Relaxed structures from a DFT study of the Σ25 (534)[11-2] symmetric tilt grain boundary in CsCl-type RuAl

They can include metastable forms and reference structures, such as a clean host or a free molecule. Learned potentials proposed many of the starting structures, and made any amorphous part.

One form of the boundary (58 Al and 58 Ru atoms), relaxed in r2SCAN:
116
Lattice="7.3069 0 0 -2.4356 8.6113 0 0 0 24.9784" pbc="T T T"
Ru 0.633 3.843 0.02
Al -0.663 6.021 0.615
Ru 4.24 1.695 0.714
Al 3.068 3.987 1.02
Ru -1.859 8.265 1.085
Al -0.519 2.018 1.186
Ru 1.831 6.266 1.327
Al 0.515 8.402 1.823
Ru 5.441 4.114 2.117
Al 4.27 6.363 2.234
Ru 1.855 2.119 2.313
Ru 5.507 0.188 2.415
Al 0.637 4.372 2.379
Al 0.773 0.106 3.624
Ru -0.568 2.284 3.624
Al 4.109 2.282 3.624
Ru 2.952 4.544 3.624
Ru -0.626 6.425 3.624
Al 1.894 6.86 3.624
Ru 5.507 0.188 4.832
Ru 1.855 2.119 4.934
Al 0.637 4.372 4.868
Al 4.27 6.363 5.013
Ru 5.441 4.114 5.13
Al 0.515 8.402 5.424
Ru 1.831 6.266 5.92
Al -0.519 2.018 6.061
Al 3.068 3.987 6.227
Ru -1.859 8.265 6.162
Ru 4.24 1.695 6.533
Al -0.663 6.021 6.632
Ru 0.633 3.843 7.227
Al 3.044 8.073 7.288
Al 1.828 1.531 7.511
Ru 4.274 5.835 7.497
Al 5.453 3.611 7.91
Ru 0.571 7.911 7.956
Ru 6.698 1.387 8.43
Al 1.852 5.717 8.462
Ru 3.039 3.431 8.758
Al -1.842 7.737 8.763
Al 4.253 1.205 9.193
Ru -0.614 5.515 9.23
Al 0.612 3.286 9.723
Ru 3.052 7.584 9.715
Ru 1.819 1.027 10.021
Al 4.259 5.325 10.013
Ru 5.485 3.096 10.507
Al 0.619 7.406 10.543
Al 6.714 0.875 10.973
Ru 1.832 5.18 10.978
Al 3.019 2.894 11.274
Ru -1.827 7.224 11.307
Ru 4.3 0.7 11.78
Al -0.582 5.001 11.826
Ru 0.597 2.777 12.239
Al 3.043 7.081 12.225
Al 1.827 0.539 12.448
Ru 4.238 4.768 12.509
Al 5.534 2.591 13.104
Ru 0.632 6.916 13.203
Al 1.803 4.625 13.509
Ru 6.73 0.347 13.575
Al 5.39 6.593 13.675
Ru 3.04 2.345 13.816
Al 4.356 0.209 14.313
Ru -0.57 4.497 14.606
Al 0.602 2.248 14.723
Ru 3.016 6.492 14.803
Al 4.234 4.239 14.869
Ru -0.635 8.423 14.904
Al 2.977 1.751 16.113
Ru 5.497 2.186 16.113
Ru 1.92 4.067 16.113
Al 0.762 6.329 16.113
Ru 5.439 6.327 16.113
Al 4.098 8.505 16.113
Ru -0.635 8.423 17.322
Al 4.234 4.239 17.357
Ru 3.016 6.492 17.423
Al 0.602 2.248 17.503
Ru -0.57 4.497 17.62
Al 4.356 0.209 17.913
Ru 3.04 2.345 18.409
Al 5.39 6.593 18.55
Ru 6.73 0.347 18.651
Al 1.803 4.625 18.716
Ru 0.632 6.916 19.023
Al 5.534 2.591 19.122
Ru 4.238 4.768 19.717
Al 1.827 0.539 19.777
Ru 0.597 2.777 19.987
Al 3.043 7.081 20
Ru 4.3 0.7 20.445
Al -0.582 5.001 20.399
Ru -1.827 7.224 20.919
Al 3.019 2.894 20.951
Ru 1.832 5.18 21.248
Al 6.714 0.875 21.253
Ru 5.485 3.096 21.719
Al 0.619 7.406 21.683
Ru 1.819 1.027 22.205
Al 4.259 5.325 22.213
Al 0.612 3.286 22.502
Ru 3.052 7.584 22.51
Al 4.253 1.205 23.032
Ru -0.614 5.515 22.996
Ru 3.039 3.431 23.467
Al -1.842 7.737 23.462
Ru 6.698 1.387 23.796
Al 1.852 5.717 23.764
Al 5.453 3.611 24.315
Ru 0.571 7.911 24.27
Al 1.828 1.531 24.715
Ru 4.274 5.835 24.728
Al 3.044 8.073 24.937

One form of the boundary (112 Al and 112 Ru atoms), relaxed in r2SCAN:
224
Lattice="9.7425 -8.6113 0 4.8713 8.6113 0 0 0 24.1763" pbc="T T T"
Ru 4.879 4.476 0.138
Ru 7.311 -4.144 0.173
Al 2.435 0.181 0.161
Al 9.737 0.164 0.158
Al 6.103 -1.867 0.538
Al 13.422 -1.873 0.529
Ru 8.517 2.418 0.519
Ru 10.96 -6.199 0.554
Al 9.708 -3.973 1.047
Ru 12.139 0.336 1.012
Ru 4.836 0.36 1.006
Al 7.28 4.646 0.995
Ru 8.539 -1.741 1.442
Al 3.667 2.582 1.406
Al 10.956 2.574 1.41
Ru 6.119 6.874 1.439
Al 9.747 -8.119 1.702
Al 7.305 0.529 1.687
Ru 4.872 -3.733 1.762
Ru 12.196 -3.746 1.758
Al 10.905 -1.56 2.332
Al 3.612 -1.529 2.307
Ru 8.482 -5.876 2.422
Ru 6.073 2.801 2.411
Al 7.315 -3.597 2.717
Al 4.889 5.039 2.679
Ru 2.429 0.7 2.811
Ru 9.708 0.689 2.793
Al 11.034 -5.568 2.911
Al 8.585 3.01 2.855
Ru 6.109 -1.283 3.031
Ru 13.404 -1.32 3.055
Al 12.087 0.831 3.545
Al 4.821 0.888 3.536
Ru 9.688 -3.478 3.827
Al 8.551 -1.246 3.944
Ru 7.26 5.063 3.888
Al 6.114 7.375 3.93
Ru 10.91 3.148 4.022
Ru 3.725 3.183 4.04
Ru 9.772 -7.4 4.131
Al 12.198 -3.202 4.101
Al 4.911 -3.145 4.081
Ru 7.356 1.158 4.157
Al 8.343 -5.315 5.339
Ru 11.016 -5.283 5.339
Ru 7.207 -3.044 5.339
Ru 3.606 -1.169 5.339
Ru 10.964 -1.165 5.339
Al 6.126 -0.768 5.339
Al 13.481 -0.73 5.339
Al 2.592 1.147 5.339
Al 9.893 1.112 5.339
Ru 5.953 3.117 5.339
Al 8.558 3.398 5.339
Ru 4.818 5.483 5.339
Ru 9.772 -7.4 6.546
Ru 7.356 1.158 6.521
Al 12.198 -3.202 6.577
Al 4.911 -3.145 6.596
Ru 3.725 3.183 6.637
Al 8.551 -1.246 6.734
Ru 10.91 3.148 6.656
Al 6.114 7.375 6.748
Ru 7.26 5.063 6.79
Ru 9.688 -3.478 6.851
Al 12.087 0.831 7.132
Al 4.821 0.888 7.142
Ru 6.109 -1.283 7.646
Ru 13.404 -1.32 7.622
Al 11.034 -5.568 7.767
Al 8.585 3.01 7.823
Ru 2.429 0.7 7.867
Ru 9.708 0.689 7.885
Al 7.315 -3.597 7.96
Al 4.889 5.039 7.999
Ru 8.482 -5.876 8.255
Al 10.905 -1.56 8.346
Ru 6.073 2.801 8.266
Al 3.612 -1.529 8.371
Ru 4.872 -3.733 8.916
Ru 12.196 -3.746 8.92
Al 9.747 -8.119 8.975
Al 7.305 0.529 8.99
Ru 8.539 -1.741 9.235
Ru 6.119 6.874 9.239
Al 3.667 2.582 9.272
Al 10.956 2.574 9.267
Al 9.708 -3.973 9.63
Ru 12.139 0.336 9.665
Ru 4.836 0.36 9.672
Al 7.28 4.646 9.683
Ru 10.96 -6.199 10.123
Al 6.103 -1.867 10.14
Al 13.422 -1.873 10.148
Ru 8.517 2.418 10.158
Ru 7.311 -4.144 10.505
Al 2.435 0.181 10.517
Al 9.737 0.164 10.519
Ru 4.879 4.476 10.539
Al 8.514 -6.368 10.915
Ru 10.952 -2.065 10.928
Al 6.073 2.252 10.947
Ru 3.636 -2.05 10.953
Al 4.871 -4.306 11.383
Ru 0 0 11.383
Ru 7.307 0 11.383
Al 2.436 4.306 11.383
Al 8.541 -2.252 11.819
Ru 3.662 2.065 11.837
Ru 10.978 2.05 11.813
Al 6.1 6.368 11.851
Ru 9.735 -4.476 12.227
Al 4.877 -0.164 12.246
Al 12.179 -0.181 12.249
Ru 7.303 4.144 12.261
Ru 6.097 -2.418 12.607
Al 1.192 1.873 12.618
Al 8.511 1.867 12.626
Ru 3.654 6.199 12.642
Al 7.334 -4.646 13.083
Ru 9.778 -0.36 13.094
Ru 2.475 -0.336 13.1
Al 4.906 3.973 13.136
Ru 8.494 -6.874 13.527
Al 3.658 -2.574 13.498
Al 10.947 -2.582 13.494
Ru 6.075 1.741 13.53
Al 7.309 -0.529 13.775
Ru 2.418 3.746 13.846
Ru 9.742 3.733 13.85
Al 4.867 8.119 13.79
Al 11.002 1.529 14.395
Al 3.708 1.56 14.42
Ru 8.54 -2.801 14.499
Ru 6.131 5.876 14.51
Al 9.725 -5.039 14.767
Al 7.299 3.597 14.806
Al 6.029 -3.01 14.943
Ru 4.906 -0.689 14.881
Ru 12.185 -0.7 14.899
Al 3.58 5.568 14.999
Ru 1.209 1.32 15.144
Ru 8.505 1.283 15.119
Al 9.793 -0.888 15.624
Al 2.527 -0.831 15.633
Ru 4.925 3.478 15.915
Al 8.5 -7.375 16.018
Ru 7.353 -5.063 15.976
Al 6.063 1.246 16.032
Ru 10.889 -3.183 16.128
Ru 3.704 -3.148 16.11
Ru 7.258 -1.158 16.245
Al 9.703 3.145 16.169
Al 2.416 3.202 16.189
Ru 4.842 7.4 16.22
Ru 9.796 -5.483 17.427
Al 6.055 -3.398 17.427
Ru 8.661 -3.117 17.427
Al 4.721 -1.112 17.427
Al 12.022 -1.147 17.427
Al 1.133 0.73 17.427
Al 8.488 0.768 17.427
Ru 3.65 1.165 17.427
Ru 11.008 1.169 17.427
Ru 7.406 3.044 17.427
Ru 3.598 5.283 17.427
Al 6.271 5.315 17.427
Ru 7.258 -1.158 18.609
Ru 4.842 7.4 18.634
Ru 10.889 -3.183 18.725
Ru 3.704 -3.148 18.744
Al 9.703 3.145 18.684
Al 2.416 3.202 18.665
Al 8.5 -7.375 18.836
Al 6.063 1.246 18.822
Ru 7.353 -5.063 18.878
Ru 4.925 3.478 18.939
Al 9.793 -0.888 19.23
Al 2.527 -0.831 19.22
Ru 1.209 1.32 19.71
Ru 8.505 1.283 19.735
Al 6.029 -3.01 19.911
Al 3.58 5.568 19.855
Ru 4.906 -0.689 19.973
Ru 12.185 -0.7 19.955
Al 7.299 3.597 20.048
Al 9.725 -5.039 20.087
Ru 6.131 5.876 20.343
Ru 8.54 -2.801 20.354
Al 3.708 1.56 20.434
Al 11.002 1.529 20.459
Ru 2.418 3.746 21.008
Ru 9.742 3.733 21.004
Al 7.309 -0.529 21.079
Al 4.867 8.119 21.063
Ru 8.494 -6.874 21.327
Ru 6.075 1.741 21.324
Al 3.658 -2.574 21.356
Al 10.947 -2.582 21.36
Al 4.906 3.973 21.718
Al 7.334 -4.646 21.771
Ru 9.778 -0.36 21.76
Ru 2.475 -0.336 21.754
Ru 6.097 -2.418 22.246
Al 1.192 1.873 22.236
Al 8.511 1.867 22.228
Ru 3.654 6.199 22.211
Ru 9.735 -4.476 22.627
Al 4.877 -0.164 22.607
Al 12.179 -0.181 22.605
Ru 7.303 4.144 22.593
Al 8.541 -2.252 23.035
Ru 3.662 2.065 23.017
Ru 10.978 2.05 23.041
Al 6.1 6.368 23.003
Al 4.871 -4.306 23.471
Ru 0 0 23.471
Ru 7.307 0 23.471
Al 2.436 4.306 23.471
Al 8.514 -6.368 23.939
Ru 3.636 -2.05 23.901
Ru 10.952 -2.065 23.925
Al 6.073 2.252 23.907

One form of the boundary (112 Al and 112 Ru atoms), relaxed in r2SCAN:
224
Lattice="14.6138 0 0 -2.4356 8.6113 0 0 0 24.2303" pbc="T T T"
Al 2.441 0.136 0.218
Al 9.748 0.13 0.209
Ru 4.881 4.433 0.23
Ru 12.197 4.427 0.224
Ru 1.225 2.369 0.615
Ru 8.541 2.367 0.615
Al 3.681 6.699 0.607
Al 10.991 6.688 0.608
Al 7.294 4.59 1.045
Ru 4.837 0.29 1.083
Ru 12.153 0.298 1.063
Al -0.029 4.59 1.115
Al 3.67 2.528 1.458
Al 10.975 2.525 1.472
Ru -1.181 6.826 1.503
Ru 6.11 6.841 1.482
Al 0.01 0.449 1.775
Al 7.32 0.455 1.768
Ru 2.451 4.836 1.826
Ru 9.775 4.811 1.812
Al 1.175 7.019 2.423
Al 8.504 7.026 2.377
Ru 6.077 2.679 2.462
Ru 13.365 2.705 2.5
Ru 9.736 0.641 2.85
Al 4.871 4.966 2.763
Al 12.199 4.986 2.789
Ru 2.428 0.654 2.853
Al 1.299 3.013 2.974
Al 8.63 2.969 3.009
Ru 3.677 7.253 3.136
Ru 10.981 7.251 3.126
Al 4.811 0.79 3.622
Al 12.11 0.782 3.595
Ru 7.272 5.087 3.616
Ru -0.048 5.107 3.909
Al 6.147 7.31 4.029
Al -1.187 7.37 4.004
Ru 3.641 3.099 4.072
Ru 11.002 3.114 4.116
Ru 7.387 1.108 4.224
Ru 0.059 1.202 4.197
Al 9.758 5.347 4.166
Al 2.458 5.372 4.177
Al 5.915 3.194 5.138
Ru 8.613 7.441 5.26
Al 2.604 1.131 5.417
Al 9.858 1.105 5.416
Ru 1.266 3.311 5.419
Ru 4.753 5.492 5.418
Ru 12.11 5.571 5.425
Ru 1.245 7.46 5.412
Al 11.098 7.91 5.411
Al 13.243 3.296 5.466
Ru 8.524 3.371 5.474
Al 3.803 7.86 5.451
Al 7.198 5.434 6.089
Ru 0.052 1.237 6.638
Ru 7.317 1.321 6.673
Ru 3.733 3.167 6.735
Al 2.444 5.406 6.666
Al 9.836 5.376 6.671
Ru 10.981 3.131 6.76
Al -1.202 7.413 6.829
Ru 6.123 7.574 6.805
Ru -0.046 5.163 6.939
Al 4.767 0.809 7.185
Al 12.115 0.863 7.223
Ru 10.947 7.311 7.705
Ru 3.652 7.292 7.754
Al 1.32 3.075 7.855
Al 8.618 3.134 7.889
Ru 2.408 0.715 7.976
Al 4.895 5.067 8.044
Ru 9.735 0.803 8.053
Al 12.213 5.037 8.056
Ru 6.024 2.753 8.35
Ru 13.382 2.766 8.356
Al 1.133 7.073 8.444
Al 8.481 7.14 8.411
Ru 2.45 4.911 9.012
Al -0.011 0.522 9.066
Al 7.291 0.555 9.064
Ru 9.773 4.939 9.052
Ru -1.214 6.9 9.336
Ru 6.087 6.957 9.293
Al 3.632 2.611 9.379
Al 10.992 2.661 9.416
Ru 4.828 0.381 9.734
Al -0.026 4.672 9.729
Ru 12.125 0.402 9.755
Al 7.273 4.676 9.81
Ru 1.206 2.451 10.224
Ru 8.518 2.468 10.232
Al 10.977 6.813 10.25
Al 3.649 6.783 10.261
Al 2.429 0.209 10.602
Al 9.741 0.234 10.644
Ru 4.885 4.545 10.59
Ru 12.201 4.531 10.632
Al 6.059 2.292 11.026
Al 13.381 2.293 11.017
Ru 1.189 6.591 11.029
Ru 8.485 6.603 11.003
Ru 7.31 0.038 11.465
Ru -0.005 0.052 11.481
Al 2.43 4.346 11.469
Al 9.735 4.352 11.5
Ru 3.651 2.098 11.915
Ru 10.978 2.108 11.945
Al -1.212 6.415 11.948
Al 6.095 6.41 11.959
Ru -0.019 4.184 12.339
Ru 7.297 4.178 12.345
Al 2.43 8.481 12.324
Al 9.738 8.475 12.333
Al 1.187 1.923 12.723
Al 8.497 1.912 12.722
Ru 3.637 6.244 12.73
Ru 10.954 6.242 12.73
Al 4.884 4.021 13.161
Al 12.207 4.022 13.23
Ru 0.025 8.313 13.178
Ru 7.341 8.322 13.199
Ru 6.069 1.77 13.597
Ru 13.36 1.785 13.618
Al 1.203 6.086 13.587
Al 8.508 6.083 13.573
Ru 2.403 3.8 13.927
Ru 9.727 3.776 13.942
Al 4.858 8.156 13.883
Al 12.169 8.162 13.89
Al 3.675 1.585 14.493
Al 11.003 1.592 14.538
Ru -1.187 5.906 14.615
Ru 6.101 5.932 14.577
Al -0.021 3.625 14.904
Al 7.307 3.645 14.878
Ru 2.442 7.97 14.965
Ru 9.75 7.958 14.968
Al 3.548 5.643 15.124
Al 10.879 5.598 15.089
Ru 1.197 1.361 15.241
Ru 8.501 1.359 15.251
Ru 4.906 3.524 15.731
Al 0.068 7.829 15.71
Al 7.368 7.821 15.737
Ru 12.226 3.505 16.024
Al 13.365 1.241 16.119
Al 6.031 1.301 16.144
Ru 1.176 5.497 16.231
Ru 8.537 5.512 16.187
Al 9.721 3.239 16.292
Al 2.421 3.265 16.281
Ru 12.119 7.409 16.312
Ru 4.791 7.504 16.34
Al 6.264 5.417 17.253
Ru 3.565 1.17 17.376
Al 1.08 0.701 17.526
Ru 10.933 1.151 17.527
Ru 0.069 3.04 17.54
Ru 7.425 3.12 17.533
Ru 10.912 5.3 17.534
Al 2.32 7.506 17.531
Al 9.574 7.48 17.532
Al 8.375 0.751 17.566
Ru 3.654 5.24 17.589
Al -1.065 5.315 17.581
Al 4.98 3.178 18.204
Al 2.342 3.235 18.786
Al 9.734 3.205 18.781
Ru 4.861 7.29 18.788
Ru 12.126 7.374 18.753
Ru 6.055 1.038 18.92
Al 13.38 1.199 18.944
Ru 8.445 5.444 18.85
Ru 1.197 5.48 18.875
Ru 12.224 3.448 19.054
Al 0.063 7.748 19.338
Al 7.412 7.802 19.3
Ru 1.232 1.3 19.82
Ru 8.526 1.319 19.869
Al 3.561 5.477 20.004
Al 10.858 5.536 19.97
Ru 9.77 7.896 20.091
Al 7.283 3.544 20.159
Al -0.035 3.575 20.171
Ru 2.443 7.808 20.168
Al 3.697 1.472 20.526
Ru -1.204 5.845 20.471
Ru 6.154 5.858 20.465
Al 11.045 1.538 20.559
Ru 9.728 3.7 21.127
Ru 2.405 3.672 21.167
Al 4.887 8.056 21.18
Al 12.189 8.089 21.181
Ru 6.091 1.655 21.408
Ru 13.392 1.712 21.451
Al 1.186 5.95 21.532
Al 8.546 6.001 21.494
Al 12.204 3.939 21.844
Ru 7.35 8.231 21.849
Al 4.905 3.936 21.925
Ru 0.053 8.209 21.87
Ru 3.66 6.144 22.347
Ru 10.972 6.16 22.339
Al 1.202 1.799 22.365
Al 8.53 1.828 22.376
Ru -0.022 4.08 22.747
Ru 7.293 4.066 22.705
Al 9.749 8.402 22.717
Al 2.437 8.377 22.759
Ru 3.694 2.008 23.119
Ru 10.989 2.02 23.144
Al -1.203 6.318 23.132
Al 6.119 6.319 23.141
Al 2.443 4.259 23.615
Al 9.748 4.265 23.584
Ru 4.868 8.573 23.58
Ru 12.184 8.559 23.596
Ru 8.527 6.513 24.03
Al 6.083 2.201 24.074
Al 13.39 2.197 24.063
Ru 1.2 6.503 24.06

One form of the boundary (58 Al and 58 Ru atoms), relaxed in r2SCAN:
116
Lattice="7.3069 0 0 -2.4356 8.6113 0 0 0 25.048" pbc="T T T"
Al 1.816 1.013 0.277
Ru 4.247 5.335 0.272
Ru 0.625 3.276 0.59
Al 3.055 7.598 0.585
Ru 4.252 1.204 1.073
Al -0.623 5.513 1.084
Ru -1.835 7.741 1.53
Al 3.044 3.431 1.551
Al 6.712 1.407 1.842
Ru 1.826 5.69 1.85
Ru 5.457 3.625 2.362
Al 0.58 7.913 2.362
Ru 1.847 1.53 2.812
Al 4.267 5.845 2.792
Al 0.613 3.798 3.012
Ru 3.049 8.139 3.107
Al 4.231 1.73 3.639
Ru -0.633 6.062 3.765
Al -1.819 8.299 4.051
Ru 3.022 3.956 4.171
Al 1.871 6.264 4.194
Ru 6.731 1.98 4.382
Al 5.427 4.154 4.9
Al 1.876 1.987 5.303
Ru 0.556 8.305 5.25
Al 5.516 0.126 5.428
Ru 4.255 6.442 5.373
Ru 0.658 4.409 5.509
Ru 0.533 0.114 6.693
Ru 4.232 2.075 6.693
Al -0.551 2.472 6.693
Al 3.208 4.377 6.693
Ru -0.766 6.361 6.693
Al 1.885 6.649 6.693
Ru 0.658 4.409 7.878
Al 5.516 0.126 7.958
Ru 4.255 6.442 8.013
Al 1.876 1.987 8.083
Ru 0.556 8.305 8.136
Al 5.427 4.154 8.486
Ru 6.731 1.98 9.004
Ru 3.022 3.956 9.216
Al 1.871 6.264 9.192
Al -1.819 8.299 9.336
Ru -0.633 6.062 9.621
Al 4.231 1.73 9.747
Ru 3.049 8.139 10.28
Al 0.613 3.798 10.375
Ru 1.847 1.53 10.574
Al 4.267 5.845 10.594
Ru 5.457 3.625 11.024
Al 0.58 7.913 11.025
Al 6.712 1.407 11.544
Ru 1.826 5.69 11.536
Al 3.044 3.431 11.835
Ru -1.835 7.741 11.856
Ru 4.252 1.204 12.313
Al -0.623 5.513 12.303
Ru 0.625 3.276 12.796
Al 3.055 7.598 12.801
Al 1.816 1.013 13.109
Ru 4.247 5.335 13.114
Al 5.495 3.098 13.608
Ru 0.619 7.407 13.597
Ru 6.706 0.87 14.054
Al 1.827 5.18 14.076
Ru 3.045 2.921 14.374
Al -1.841 7.204 14.366
Al 4.291 0.698 14.886
Ru -0.586 4.987 14.886
Al 0.605 2.766 15.316
Ru 3.025 7.082 15.336
Al 4.258 4.813 15.536
Ru 1.822 0.473 15.631
Al 0.641 6.881 16.163
Ru 5.504 2.549 16.289
Al 6.69 0.312 16.575
Al 3 2.348 16.718
Ru 1.849 4.655 16.695
Ru -1.86 6.631 16.906
Al -0.556 4.457 17.424
Ru 4.316 0.306 17.774
Al 2.995 6.624 17.827
Ru 0.617 2.17 17.897
Ru 4.213 4.202 18.033
Al -0.645 8.486 17.952
Al 2.986 1.962 19.217
Ru 5.637 2.25 19.217
Al 1.663 4.234 19.217
Al 5.423 6.139 19.217
Ru 0.639 6.537 19.217
Ru 4.338 8.497 19.217
Ru 4.213 4.202 20.402
Ru 0.617 2.17 20.537
Al -0.645 8.486 20.482
Al 2.995 6.624 20.608
Ru 4.316 0.306 20.66
Al -0.556 4.457 21.01
Ru -1.86 6.631 21.528
Al 3 2.348 21.716
Ru 1.849 4.655 21.74
Al 6.69 0.312 21.86
Ru 5.504 2.549 22.145
Al 0.641 6.881 22.271
Ru 1.822 0.473 22.804
Al 4.258 4.813 22.899
Al 0.605 2.766 23.118
Ru 3.025 7.082 23.098
Al 4.291 0.698 23.549
Ru -0.586 4.987 23.548
Ru 3.045 2.921 24.06
Al -1.841 7.204 24.068
Ru 6.706 0.87 24.38
Al 1.827 5.18 24.359
Al 5.495 3.098 24.827
Ru 0.619 7.407 24.837

One form of the boundary (54 Al and 54 Ru atoms), relaxed in r2SCAN:
108
Lattice="7.3069 0 0 -2.4356 8.6113 0 0 0 23.3956" pbc="T T T"
Al 3.006 8.086 0.291
Ru 0.566 3.763 0.416
Ru 4.245 1.725 0.681
Al -0.586 6.05 0.686
Al 3.118 4.043 0.791
Ru -1.802 8.361 0.999
Al 6.578 1.859 1.535
Ru 1.832 6.132 1.791
Al 0.639 8.406 1.911
Ru 5.392 4.108 2.012
Al 4.325 6.479 2.041
Ru 1.899 2.229 2.079
Al 0.71 0.306 3.309
Ru 4.243 2.173 3.309
Al 0.376 4.285 3.309
Al 3.02 4.443 3.309
Ru -0.718 6.571 3.309
Ru 3.014 8.559 3.309
Ru 1.899 2.229 4.539
Ru 5.392 4.108 4.606
Al 4.325 6.479 4.577
Al 0.639 8.406 4.707
Ru 1.832 6.132 4.827
Al 6.578 1.859 5.083
Ru -1.802 8.361 5.619
Al 3.118 4.043 5.827
Ru 4.245 1.725 5.937
Al -0.586 6.05 5.932
Ru 0.566 3.763 6.202
Al 3.006 8.086 6.327
Ru 4.293 5.904 6.913
Al 1.843 1.542 7.015
Ru 0.636 7.914 7.204
Al 5.481 3.606 7.281
Ru 6.655 1.371 7.638
Al 1.791 5.672 7.584
Ru 3.046 3.457 8.178
Al -1.786 7.786 8.159
Ru -0.606 5.512 8.48
Al 4.253 1.205 8.556
Al 0.572 3.272 8.851
Ru 3.04 7.571 8.869
Ru 1.831 1.04 9.447
Al 4.299 5.339 9.465
Ru 5.477 3.1 9.835
Al 0.618 7.406 9.76
Ru 1.825 5.154 10.137
Al 6.657 0.825 10.157
Al 3.08 2.94 10.731
Ru -1.783 7.24 10.677
Al -0.61 5.005 11.035
Ru 4.235 0.697 11.112
Al 3.028 7.07 11.301
Ru 0.579 2.707 11.402
Al 1.865 0.526 11.989
Ru 4.305 4.849 12.114
Al 5.457 2.561 12.384
Ru 0.626 6.886 12.379
Al 1.754 4.569 12.489
Ru 6.673 0.25 12.697
Al -1.707 6.753 13.233
Ru 3.039 2.48 13.489
Al 4.232 0.206 13.609
Al 0.547 2.132 13.738
Ru -0.52 4.503 13.71
Ru 2.972 6.382 13.777
Ru 1.857 0.053 15.007
Ru 5.59 2.04 15.007
Al 1.852 4.168 15.007
Al 4.495 4.326 15.007
Ru 0.628 6.438 15.007
Al 4.161 8.305 15.007
Ru 2.972 6.382 16.237
Al 0.547 2.132 16.275
Ru -0.52 4.503 16.304
Al 4.232 0.206 16.405
Ru 3.039 2.48 16.524
Al -1.707 6.753 16.78
Ru 6.673 0.25 17.317
Al 1.754 4.569 17.525
Al 5.457 2.561 17.63
Ru 0.626 6.886 17.635
Ru 4.305 4.849 17.9
Al 1.865 0.526 18.025
Ru 0.579 2.707 18.611
Al 3.028 7.07 18.713
Ru 4.235 0.697 18.902
Al -0.61 5.005 18.979
Al 3.08 2.94 19.282
Ru -1.783 7.24 19.336
Al 6.657 0.825 19.857
Ru 1.825 5.154 19.876
Ru 5.477 3.1 20.178
Al 0.618 7.406 20.254
Al 4.299 5.339 20.548
Ru 1.831 1.04 20.567
Ru 3.04 7.571 21.144
Al 0.572 3.272 21.163
Al 4.253 1.205 21.458
Ru -0.606 5.512 21.533
Ru 3.046 3.457 21.835
Al -1.786 7.786 21.855
Ru 6.655 1.371 22.375
Al 1.791 5.672 22.429
Al 5.481 3.606 22.733
Ru 0.636 7.914 22.809
Al 1.843 1.542 22.999
Ru 4.293 5.904 23.1

The cleaved cell (58 Al and 58 Ru atoms, net moment 7.1 μB), relaxed in r2SCAN:
116
Lattice="7.3069 0 0 -2.4356 8.6113 0 0 0 37.9784" pbc="T T F"
Ru 0.659 4.604 6.582
Al 5.374 4.57 7.142
Ru -0.457 2.475 7.539
Al 1.9 6.743 7.533
Ru 2.927 4.426 7.844
Al 0.658 0.105 7.889
Ru -0.54 6.452 8.181
Al 4.326 2.252 8.275
Ru 5.531 0.043 8.616
Ru 1.847 2.08 9.008
Al 0.606 4.298 8.978
Al 4.278 6.357 9.059
Al 0.629 8.439 9.497
Ru 5.479 4.127 9.588
Al 6.733 1.882 10.025
Ru 1.875 6.213 9.993
Ru -1.786 8.234 10.34
Al 3.062 3.941 10.397
Ru 4.284 1.706 10.779
Al -0.58 6.032 10.807
Al 3.087 8.11 11.192
Ru 0.633 3.763 11.332
Al 1.866 1.516 11.57
Ru 4.282 5.847 11.605
Al 5.482 3.595 12.103
Ru 0.651 7.906 12.056
Ru 6.741 1.365 12.514
Al 1.866 5.684 12.529
Ru 3.055 3.412 12.906
Al -1.794 7.717 12.873
Al 4.301 1.193 13.329
Ru -0.575 5.49 13.355
Al 0.635 3.269 13.829
Ru 3.082 7.581 13.752
Ru 1.847 1.012 14.115
Al 4.281 5.329 14.112
Ru 5.511 3.091 14.638
Al 0.658 7.394 14.635
Al 6.735 0.855 15.065
Ru 1.865 5.169 15.069
Al 3.041 2.875 15.399
Ru -1.796 7.215 15.401
Ru 4.324 0.681 15.887
Al -0.546 4.991 15.943
Ru 0.624 2.76 16.34
Al 3.079 7.072 16.294
Al 1.851 0.525 16.553
Ru 4.269 4.759 16.606
Al 5.563 2.573 17.219
Ru 0.662 6.905 17.295
Al 1.836 4.611 17.604
Ru 6.755 0.331 17.668
Al 5.419 6.586 17.775
Ru 3.072 2.331 17.921
Al 4.386 0.191 18.422
Ru -0.535 4.478 18.7
Al 0.634 2.227 18.825
Ru 3.042 6.48 18.889
Al 4.263 4.234 18.966
Ru -0.601 8.411 19.016
Al 3.01 1.743 20.214
Ru 5.528 2.169 20.208
Ru 1.946 4.054 20.212
Al 0.792 6.316 20.202
Ru 5.47 6.307 20.208
Al 4.136 8.484 20.21
Al 4.26 4.221 21.449
Ru -0.598 8.408 21.438
Ru 3.042 6.475 21.518
Al 0.632 2.239 21.613
Ru -0.539 4.486 21.724
Al 4.402 0.196 22.002
Ru 3.067 2.324 22.509
Al 5.403 6.572 22.643
Ru 6.77 0.327 22.754
Al 1.835 4.606 22.823
Ru 0.647 6.908 23.104
Al 5.568 2.569 23.188
Ru 4.267 4.743 23.804
Al 1.853 0.538 23.905
Ru 0.62 2.763 24.108
Al 3.069 7.059 24.096
Ru 4.338 0.685 24.536
Al -0.552 4.987 24.486
Al 3.036 2.875 25.048
Ru -1.793 7.207 25.008
Al 6.755 0.85 25.378
Ru 1.854 5.157 25.358
Ru 5.522 3.064 25.772
Al 0.652 7.397 25.76
Ru 1.852 1.024 26.349
Al 4.286 5.306 26.281
Ru 3.074 7.558 26.601
Al 0.637 3.288 26.687
Al 4.32 1.208 27.12
Ru -0.577 5.517 27.058
Al -1.822 7.716 27.54
Ru 3.057 3.416 27.561
Ru 6.765 1.373 27.942
Al 1.855 5.689 27.901
Al 5.518 3.59 28.243
Ru 0.607 7.939 28.335
Ru 4.294 5.795 28.756
Al 1.882 1.575 28.885
Al 3.057 8.03 28.985
Ru 0.604 3.87 29.29
Al -0.571 6.063 29.599
Ru 4.43 1.695 29.792
Al 3.012 3.934 30.046
Ru -1.903 8.206 30.124
Al -0.369 1.896 30.448
Ru 1.919 6.267 30.463
Ru 5.523 4.003 30.708
Al 0.505 8.449 30.775
Al 4.346 6.16 31.22
Ru 3.075 8.497 31.397
